Relaxed structures: Fm-3m LaN(100) on Pnma CaTiO3(010)

2 cells of LaN(100) on 1 of CaTiO3(010), with [010] along [001]; the film is strained by +2.9% and +1.4% in the plane and −1.0% along its normal. The learned potential PET-MAD placed the film on the substrate, for up to three pairs of terminations. DFT then relaxed up to 6 Å on each side of the interface, with the rest of the substrate held and the rest of the film rigid, and the same atoms of each slab alone.

The interface (10 Ca, 18 La, 18 N, 30 O and 10 Ti atoms), relaxed in r2SCAN+rVV10:
86
Lattice="5.3625 0 0 0 5.4441 0 0 0 53.76" pbc="T T F"
O 3.027 2.587 7.015
O 5.021 5.307 7.015
Ca 2.774 0.259 7.224
Ca 5.277 2.984 7.225
O 1.096 1.595 8.631
O 1.587 4.319 8.631
Ti 0.003 0.055 8.867
Ti 2.682 2.776 8.866
O 3.775 1.091 9.179
O 4.27 3.814 9.178
O 0.396 0.098 10.826
O 2.286 2.821 10.826
Ca 5.337 2.506 10.851
Ca 2.708 5.226 10.852
O 3.803 1.143 12.409
O 4.24 3.865 12.409
Ti 0 0 12.713
Ti 2.681 2.722 12.713
O 1.122 1.579 13.017
O 1.559 4.302 13.017
Ca 2.637 0.225 14.618
O 3.089 2.623 14.618
Ca 0.044 2.947 14.618
O 4.954 5.345 14.618
O 1.122 1.579 16.219
O 1.559 4.302 16.219
Ti 0 0 16.523
Ti 2.681 2.722 16.523
O 3.803 1.143 16.827
O 4.24 3.865 16.827
O 0.408 0.099 18.428
Ca 5.319 2.497 18.428
O 2.273 2.821 18.428
Ca 2.725 5.219 18.428
O 3.792 1.123 20.045
O 4.254 3.846 20.045
Ti 0.001 0.012 20.333
Ti 2.671 2.737 20.335
O 1.107 1.591 20.621
O 1.577 4.313 20.621
Ca 2.676 0.223 22.193
O 3.036 2.623 22.226
Ca 0.003 2.944 22.192
O 5.009 5.347 22.226
O 1.092 1.621 23.965
O 1.589 4.343 23.964
Ti 0 0.008 24.2
Ti 2.68 2.731 24.2
O 3.783 1.131 24.32
O 4.261 3.853 24.319
La 0.003 2.639 26.086
La 2.676 5.362 26.085
N 0.148 0.018 26.21
N 2.534 2.74 26.21
N 2.749 0.04 28.711
La 2.687 2.604 28.725
N 5.306 2.758 28.711
La 5.347 5.327 28.725
N 2.679 2.648 31.312
La 5.36 2.648 31.312
La 2.679 5.37 31.312
N 5.36 5.37 31.312
La 2.679 2.648 33.93
N 5.36 2.648 33.93
N 2.679 5.37 33.93
La 5.36 5.37 33.93
N 2.679 2.648 36.548
La 5.36 2.648 36.548
La 2.679 5.37 36.548
N 5.36 5.37 36.548
La 2.679 2.648 39.167
N 5.36 2.648 39.167
N 2.679 5.37 39.167
La 5.36 5.37 39.167
N 2.679 2.648 41.785
La 5.36 2.648 41.785
La 2.679 5.37 41.785
N 5.36 5.37 41.785
La 2.681 2.647 44.351
N 5.357 2.651 44.432
La 0 5.369 44.351
N 2.676 5.373 44.432
N 2.682 2.636 46.753
La 5.361 2.647 46.835
N 0 5.359 46.753
La 2.68 5.369 46.835

The strained slab of Fm-3m LaN(100) alone (18 La and 18 N atoms), relaxed in r2SCAN+rVV10:
36
Lattice="5.3625 0 0 0 5.4441 0 0 0 33.6" pbc="T T F"
La 0.041 2.585 6.42
La 2.635 5.307 6.42
N 0.1 0.173 6.558
N 2.574 2.895 6.558
La 2.681 2.613 8.936
N 5.357 2.679 8.865
La 5.357 5.335 8.935
N 2.681 5.402 8.865
N 2.678 2.659 11.564
La 5.359 2.659 11.564
La 2.678 5.381 11.564
N 5.359 5.381 11.564
La 2.678 2.659 14.183
N 5.359 2.659 14.183
N 2.678 5.381 14.183
La 5.359 5.381 14.183
N 2.678 2.659 16.801
La 5.359 2.659 16.801
La 2.678 5.381 16.801
N 5.359 5.381 16.801
La 2.678 2.659 19.419
N 5.359 2.659 19.419
N 2.678 5.381 19.419
La 5.359 5.381 19.419
N 2.678 2.659 22.038
La 5.359 2.659 22.038
La 2.678 5.381 22.038
N 5.359 5.381 22.038
La 2.681 2.659 24.604
La 5.362 5.381 24.604
N 5.356 2.662 24.685
N 2.675 5.384 24.685
N 2.681 2.648 27.005
N 0 5.37 27.005
La 5.36 2.659 27.087
La 2.679 5.381 27.087

The interface (10 Ca, 18 La, 18 N, 30 O and 10 Ti atoms), relaxed in r2SCAN+rVV10:
86
Lattice="5.3625 0 0 0 5.4441 0 0 0 53.76" pbc="T T F"
O 3.849 1.16 6.717
O 4.197 3.883 6.713
Ti 5.262 0.09 7.072
Ti 2.783 2.813 7.072
O 1.206 1.425 7.238
O 1.479 4.148 7.24
Ca 2.592 0.178 8.741
Ca 0.092 2.899 8.742
O 3.115 2.633 8.878
O 4.931 5.353 8.878
O 1.131 1.59 10.454
O 1.552 4.312 10.455
Ti 2.668 2.653 10.793
Ti 0.013 5.375 10.794
O 3.813 1.172 11.097
O 4.233 3.894 11.097
O 0.408 0.099 12.664
Ca 5.319 2.497 12.664
O 2.273 2.821 12.664
Ca 2.725 5.219 12.664
O 3.803 1.143 14.265
O 4.24 3.865 14.265
Ti 0 0 14.569
Ti 2.681 2.722 14.569
O 1.122 1.579 14.873
O 1.559 4.302 14.873
Ca 2.637 0.225 16.474
O 3.089 2.623 16.474
Ca 0.044 2.947 16.474
O 4.954 5.345 16.474
O 1.122 1.579 18.075
O 1.559 4.302 18.075
Ti 0 0 18.379
Ti 2.681 2.722 18.379
O 3.803 1.143 18.683
O 4.24 3.865 18.683
O 0.402 0.095 20.274
Ca 5.324 2.502 20.26
O 2.279 2.817 20.274
Ca 2.719 5.224 20.26
O 3.799 1.123 21.905
O 4.245 3.846 21.905
Ti 0.003 0.036 22.198
Ti 2.675 2.759 22.199
O 1.11 1.584 22.456
O 1.572 4.306 22.456
Ca 2.724 0.227 23.956
Ca 5.318 2.949 23.955
O 3.011 2.612 24.097
O 5.032 5.334 24.097
N 2.534 0.01 26.474
La 0.033 0.243 26.475
N 0.147 2.732 26.474
La 2.646 2.966 26.474
N 5.295 0.021 29.04
La 2.701 0.251 29.032
N 2.751 2.743 29.04
La 5.34 2.973 29.032
N 2.68 0.181 31.637
La 5.361 0.181 31.637
La 2.68 2.903 31.637
N 5.361 2.903 31.637
La 2.68 0.181 34.255
N 5.361 0.181 34.255
N 2.68 2.903 34.255
La 5.361 2.903 34.255
N 2.68 0.181 36.874
La 5.361 0.181 36.874
La 2.68 2.903 36.874
N 5.361 2.903 36.874
La 2.68 0.181 39.492
N 5.361 0.181 39.492
N 2.68 2.903 39.492
La 5.361 2.903 39.492
N 2.68 0.181 42.111
La 5.361 0.181 42.111
La 2.68 2.903 42.111
N 5.361 2.903 42.111
La 2.683 0.18 44.676
La 0.001 2.902 44.676
N 5.358 0.183 44.758
N 2.677 2.906 44.758
N 2.683 0.17 47.078
N 0.001 2.892 47.078
La 0 0.18 47.16
La 2.681 2.902 47.16
